Relaxed structures: I4/mmm In(001) on Ia-3 Lu2O3(100)

10 cells of In(001) on 1 of Lu2O3(100), with [3-10] along [001]; the film is strained by −2.1% and −2.1% in the plane and +4.7% along its normal. The learned potential PET-MAD placed the film on the substrate, for up to three pairs of terminations. DFT then relaxed up to 6 Å on each side of the interface, with the rest of the substrate held and the rest of the film rigid, and the same atoms of each slab alone.

The interface (In50Lu64O96), relaxed in r2SCAN+rVV10:
210
Lattice="10.2395 0 0 0 10.2395 0 0 0 48" pbc="T T F"
O 8.641 6.395 7.398
Lu 4.771 7.437 8.604
Lu 9.754 7.615 8.605
Lu 2.535 0.127 8.94
Lu 7.916 5.096 8.854
O 1.357 8.552 9.335
O 3.85 1.578 9.574
O 9.248 3.618 9.613
O 6.37 6.756 9.554
O 3.634 6.191 9.662
O 4.071 9.027 9.698
O 8.786 9.011 9.688
O 6.956 0.855 9.826
O 6.459 3.995 10.043
O 1.242 1.13 10.135
O 9.104 6.34 10.17
Lu 5.287 0.431 10.828
Lu 7.758 2.461 10.788
Lu 5.215 5.334 11.017
Lu 2.547 7.615 11.002
Lu 7.63 7.798 11.043
Lu 10.178 9.929 11.007
Lu 2.668 2.428 11.099
Lu 10.121 4.731 11.154
O 1.131 6.339 12.008
O 9.194 1.216 12.092
O 4.031 3.875 12.061
O 6.14 9.032 12.055
O 1.57 9.105 12.316
O 3.576 1.097 12.391
O 1.256 3.55 12.386
O 8.688 4.011 12.437
O 6.685 6.244 12.376
O 6.373 1.624 12.463
O 3.877 6.683 12.478
O 8.98 8.693 12.527
Lu 7.64 0.053 13.257
Lu 2.584 5.116 13.268
Lu 4.822 2.536 13.608
Lu 9.899 2.548 13.616
Lu 0.331 7.689 13.6
Lu 5.445 7.681 13.599
Lu 2.564 10.225 13.935
Lu 7.667 5.125 13.955
O 1.23 1.562 14.741
O 6.349 3.558 14.741
O 9.01 6.682 14.741
O 3.89 8.678 14.741
O 8.678 1.11 14.861
O 3.558 4.01 14.861
O 1.562 6.229 14.861
O 6.682 9.13 14.861
O 4.01 1.23 15.194
O 9.13 3.89 15.194
O 6.229 6.349 15.194
O 1.11 9.01 15.194
Lu 0 0.339 16.191
Lu 2.56 2.56 16.191
Lu 7.68 2.56 16.191
Lu 5.12 4.78 16.191
Lu 0 5.459 16.191
Lu 2.56 7.68 16.191
Lu 7.68 7.68 16.191
Lu 5.12 9.9 16.191
O 6.229 1.23 17.189
O 1.11 3.89 17.189
O 4.01 6.349 17.189
O 9.13 9.01 17.189
O 1.562 1.11 17.521
O 6.682 4.01 17.521
O 8.678 6.229 17.521
O 3.558 9.13 17.521
O 9.01 1.562 17.642
O 3.89 3.558 17.642
O 1.23 6.682 17.642
O 6.349 8.678 17.642
Lu 7.68 0 18.412
Lu 2.56 5.12 18.412
Lu 0.339 2.56 18.751
Lu 5.459 2.56 18.751
Lu 4.78 7.68 18.751
Lu 9.9 7.68 18.751
Lu 2.56 0 19.091
Lu 7.68 5.12 19.091
O 3.89 1.562 19.861
O 9.01 3.558 19.861
O 6.349 6.682 19.861
O 1.23 8.678 19.861
O 6.682 1.11 19.981
O 1.562 4.01 19.981
O 3.558 6.229 19.981
O 8.678 9.13 19.981
O 1.11 1.23 20.313
O 6.229 3.89 20.313
O 9.13 6.349 20.313
O 4.01 9.01 20.313
Lu 5.12 0.339 21.311
Lu 2.56 2.56 21.311
Lu 7.68 2.56 21.311
Lu 0 4.78 21.311
Lu 5.12 5.459 21.311
Lu 2.56 7.68 21.311
Lu 7.68 7.68 21.311
Lu 0 9.9 21.311
O 9.13 1.23 22.309
O 4.01 3.89 22.309
O 1.11 6.349 22.309
O 6.229 9.01 22.309
O 3.558 1.11 22.641
O 8.678 4.01 22.641
O 6.682 6.229 22.641
O 1.562 9.13 22.641
O 6.349 1.562 22.761
O 1.23 3.558 22.761
O 3.89 6.682 22.761
O 9.01 8.678 22.761
Lu 7.679 0.007 23.513
Lu 2.559 5.123 23.515
Lu 4.786 2.566 23.847
Lu 9.906 2.56 23.849
Lu 0.347 7.688 23.88
Lu 5.441 7.69 23.86
Lu 7.692 5.139 24.21
Lu 2.574 10.221 24.204
O 6.357 3.59 24.93
O 1.245 1.549 24.95
O 3.889 8.67 25.032
O 8.681 1.123 25.066
O 3.556 4.009 25.079
O 1.573 6.234 25.109
O 9.027 6.684 25.1
O 6.663 9.144 25.095
O 4.042 1.232 25.429
O 9.159 3.905 25.426
O 6.227 6.373 25.408
O 1.118 9.01 25.425
Lu 0.004 0.336 26.405
Lu 2.578 2.535 26.377
Lu 7.703 2.579 26.366
Lu 5.093 4.836 26.377
Lu 0.081 5.463 26.42
Lu 7.633 7.775 26.395
Lu 2.529 7.718 26.528
Lu 5.085 9.898 26.471
O 8.985 9.123 27.295
O 1.18 3.903 27.399
O 6.289 1.213 27.511
O 3.946 6.312 27.451
O 6.617 3.979 27.643
O 1.547 1.166 27.75
O 9.027 1.632 27.801
O 3.884 3.508 27.838
O 6.34 8.678 27.836
O 3.546 9.162 27.811
O 1.188 6.636 27.886
Lu 7.763 10.22 28.567
Lu 2.541 5.073 28.656
Lu 5.503 2.702 28.827
Lu 0.405 2.526 28.879
In 8.004 5.266 29.074
In 4.854 7.7 29.059
In 2.668 0.079 29.535
In 0.122 7.333 29.838
O 1.651 3.783 30.124
In 5.527 5.169 30.889
In 8.031 2.704 30.985
In 9.98 0.115 31.053
In 5.653 0.488 31.1
In 7.415 8.093 31.073
In 2.843 7.551 31.241
In 3.413 2.894 31.465
In 0.163 4.397 31.719
In 1.221 1.734 33.126
In 8.977 6.667 33.101
In 5.604 6.752 33.331
In 1.05 8.76 33.273
In 4.216 9.625 33.333
In 7.768 0.223 33.372
In 6.549 3.433 33.423
In 2.554 5.359 33.362
In 2.48 0.34 35.581
In 5.552 1.364 35.581
In 8.624 2.388 35.581
In 1.456 3.412 35.581
In 4.528 4.436 35.581
In 7.6 5.46 35.581
In 0.432 6.484 35.581
In 3.504 7.507 35.581
In 6.576 8.531 35.581
In 9.648 9.555 35.581
In 7.6 0.333 38.005
In 0.433 1.356 38.005
In 3.505 2.38 38.005
In 6.576 3.404 38.005
In 9.648 4.428 38.005
In 2.481 5.452 38.005
In 5.552 6.476 38.005
In 8.624 7.5 38.005
In 1.457 8.524 38.005
In 4.529 9.548 38.005
In 2.481 0.338 40.438
In 5.553 1.362 40.438
In 8.624 2.386 40.438
In 1.457 3.41 40.438
In 4.529 4.434 40.438
In 7.601 5.458 40.438
In 0.433 6.482 40.438
In 3.505 7.506 40.438
In 6.577 8.53 40.438
In 9.649 9.553 40.438

The strained slab of I4/mmm In(001) alone (In50), relaxed in r2SCAN+rVV10:
50
Lattice="10.2395 0 0 0 10.2395 0 0 0 23.04" pbc="T T F"
In 2.485 0.365 6.788
In 5.557 1.389 6.788
In 8.629 2.413 6.788
In 1.461 3.437 6.788
In 4.533 4.461 6.788
In 7.605 5.485 6.788
In 0.437 6.509 6.788
In 3.509 7.533 6.788
In 6.581 8.557 6.788
In 9.653 9.581 6.788
In 7.604 0.365 9.191
In 0.437 1.389 9.191
In 3.509 2.413 9.191
In 6.58 3.437 9.191
In 9.652 4.461 9.191
In 2.485 5.485 9.191
In 5.556 6.509 9.191
In 8.628 7.533 9.191
In 1.461 8.557 9.191
In 4.532 9.581 9.191
In 2.485 0.366 11.519
In 5.557 1.39 11.519
In 8.629 2.414 11.519
In 1.461 3.438 11.519
In 4.533 4.462 11.519
In 7.604 5.486 11.519
In 0.437 6.51 11.519
In 3.509 7.533 11.519
In 6.581 8.557 11.519
In 9.652 9.581 11.519
In 7.605 0.358 13.943
In 0.437 1.382 13.943
In 3.509 2.406 13.943
In 6.581 3.43 13.943
In 9.653 4.454 13.943
In 2.485 5.478 13.943
In 5.557 6.502 13.943
In 8.629 7.526 13.943
In 1.461 8.55 13.943
In 4.533 9.574 13.943
In 2.486 0.364 16.375
In 5.558 1.388 16.375
In 8.629 2.412 16.375
In 1.462 3.436 16.375
In 4.534 4.46 16.375
In 7.605 5.484 16.375
In 0.438 6.508 16.375
In 3.51 7.532 16.375
In 6.581 8.556 16.375
In 9.653 9.579 16.375

The interface (In50Lu64O96), relaxed in r2SCAN+rVV10:
210
Lattice="10.2395 0 0 0 10.2395 0 0 0 48" pbc="T T F"
O 6.517 3.846 7.327
O 8.832 6.405 7.324
Lu 7.676 5.127 8.467
Lu 5.659 2.553 8.56
Lu 9.704 7.688 8.563
Lu 2.559 0.004 8.953
O 3.798 1.747 9.348
O 1.325 8.504 9.348
O 6.686 1.093 9.636
O 9.054 3.707 9.62
O 6.299 6.54 9.617
O 8.674 9.147 9.634
O 1.27 1.055 10.127
O 3.849 9.192 10.128
O 6.228 3.75 10.166
O 9.127 6.491 10.164
Lu 7.818 2.479 10.859
Lu 7.538 7.766 10.857
Lu 5.226 0.359 10.969
Lu 10.132 9.886 10.968
Lu 2.593 2.447 11.054
Lu 9.99 4.841 11.085
Lu 5.369 5.402 11.085
Lu 2.527 7.798 11.054
O 3.978 3.891 12.005
O 1.143 6.353 12.004
O 9.189 1.201 12.05
O 6.17 9.043 12.051
O 3.575 1.12 12.333
O 1.203 3.571 12.301
O 3.92 6.671 12.3
O 1.545 9.122 12.333
O 8.62 3.979 12.415
O 6.742 6.266 12.413
O 6.389 1.565 12.48
O 8.974 8.679 12.48
Lu 2.561 5.123 13.192
Lu 7.679 0.001 13.262
Lu 4.814 2.562 13.572
Lu 9.9 2.554 13.58
Lu 0.304 7.681 13.572
Lu 5.458 7.688 13.579
Lu 2.559 0 13.926
Lu 7.678 5.121 13.967
O 1.23 1.562 14.714
O 6.349 3.558 14.714
O 9.01 6.682 14.714
O 3.89 8.678 14.714
O 8.678 1.11 14.835
O 3.558 4.01 14.835
O 1.562 6.229 14.835
O 6.682 9.13 14.835
O 4.01 1.23 15.167
O 9.13 3.89 15.167
O 6.229 6.349 15.167
O 1.11 9.01 15.167
Lu 0 0.339 16.165
Lu 2.56 2.56 16.165
Lu 7.68 2.56 16.165
Lu 5.12 4.78 16.165
Lu 0 5.459 16.165
Lu 2.56 7.68 16.165
Lu 7.68 7.68 16.165
Lu 5.12 9.9 16.165
O 6.229 1.23 17.163
O 1.11 3.89 17.163
O 4.01 6.349 17.163
O 9.13 9.01 17.163
O 1.562 1.11 17.495
O 6.682 4.01 17.495
O 8.678 6.229 17.495
O 3.558 9.13 17.495
O 9.01 1.562 17.615
O 3.89 3.558 17.615
O 1.23 6.682 17.615
O 6.349 8.678 17.615
Lu 7.68 0 18.385
Lu 2.56 5.12 18.385
Lu 0.339 2.56 18.724
Lu 5.459 2.56 18.724
Lu 4.78 7.68 18.724
Lu 9.9 7.68 18.724
Lu 2.56 0 19.064
Lu 7.68 5.12 19.064
O 3.89 1.562 19.834
O 9.01 3.558 19.834
O 6.349 6.682 19.834
O 1.23 8.678 19.834
O 6.682 1.11 19.954
O 1.562 4.01 19.954
O 3.558 6.229 19.954
O 8.678 9.13 19.954
O 1.11 1.23 20.286
O 6.229 3.89 20.286
O 9.13 6.349 20.286
O 4.01 9.01 20.286
Lu 5.12 0.339 21.284
Lu 2.56 2.56 21.284
Lu 7.68 2.56 21.284
Lu 0 4.78 21.284
Lu 5.12 5.459 21.284
Lu 2.56 7.68 21.284
Lu 7.68 7.68 21.284
Lu 0 9.9 21.284
O 9.13 1.23 22.282
O 4.01 3.89 22.282
O 1.11 6.349 22.282
O 6.229 9.01 22.282
O 3.558 1.11 22.614
O 8.678 4.01 22.614
O 6.682 6.229 22.614
O 1.562 9.13 22.614
O 6.349 1.562 22.735
O 1.23 3.558 22.735
O 3.89 6.682 22.735
O 9.01 8.678 22.735
Lu 7.682 0.001 23.5
Lu 2.56 5.119 23.488
Lu 4.793 2.563 23.847
Lu 9.922 2.556 23.84
Lu 0.328 7.678 23.846
Lu 5.439 7.686 23.832
Lu 2.56 0.004 24.175
Lu 7.681 5.119 24.213
O 1.249 1.558 24.972
O 3.873 8.686 24.953
O 8.697 1.12 25.062
O 6.353 3.571 25.065
O 3.572 4.023 25.055
O 1.552 6.218 25.057
O 9.007 6.67 25.065
O 6.669 9.117 25.055
O 4.027 1.234 25.377
O 9.157 3.89 25.366
O 6.201 6.354 25.361
O 1.097 9.01 25.376
Lu 0.021 0.315 26.418
Lu 2.625 2.536 26.423
Lu 7.746 2.501 26.386
Lu 5.053 4.826 26.376
Lu 0.066 5.432 26.384
Lu 2.506 7.712 26.409
Lu 7.609 7.744 26.381
Lu 5.104 9.92 26.41
O 6.396 1.136 27.287
O 1.159 3.873 27.31
O 3.983 6.389 27.343
O 8.967 9.097 27.281
O 3.56 9.087 27.742
O 1.579 1.155 27.784
O 9.062 1.575 27.805
O 3.922 3.625 27.801
O 1.159 6.67 27.798
O 6.301 8.659 27.794
Lu 7.682 10.231 28.506
Lu 2.544 5.181 28.634
Lu 0.385 2.578 28.835
In 7.648 5.041 28.868
Lu 4.722 7.694 28.874
In 5.428 3.036 29.375
In 2.434 10.106 29.484
In 0.349 7.876 29.639
O 1.476 3.976 30.042
O 3.407 6.525 30.035
In 7.63 7.682 30.699
In 5.356 0.197 30.9
In 8.074 2.325 30.94
In 10.019 5.202 30.98
In 3.009 2.684 31.128
In 0.507 0.897 31.721
In 5.99 5.193 31.765
In 2.997 6.758 32.105
In 8.153 9.829 33.008
In 5.41 8.193 33.055
In 0.961 8.577 33.093
In 3.554 0.607 33.297
In 6.378 2.501 33.372
In 9.716 3.302 33.396
In 8.544 6.438 33.411
In 2.625 4.239 33.54
In 5.572 0.155 35.63
In 8.644 1.179 35.63
In 1.476 2.203 35.63
In 4.548 3.227 35.63
In 7.62 4.251 35.63
In 0.453 5.275 35.63
In 3.524 6.298 35.63
In 6.596 7.322 35.63
In 9.668 8.346 35.63
In 2.501 9.37 35.63
In 0.453 0.147 38.054
In 3.525 1.171 38.054
In 6.597 2.195 38.054
In 9.669 3.219 38.054
In 2.501 4.243 38.054
In 5.573 5.267 38.054
In 8.645 6.291 38.054
In 1.477 7.315 38.054
In 4.549 8.339 38.054
In 7.621 9.363 38.054
In 5.573 0.153 40.487
In 8.645 1.177 40.487
In 1.477 2.201 40.487
In 4.549 3.225 40.487
In 7.621 4.249 40.487
In 0.454 5.273 40.487
In 3.525 6.297 40.487
In 6.597 7.321 40.487
In 9.669 8.345 40.487
In 2.501 9.368 40.487
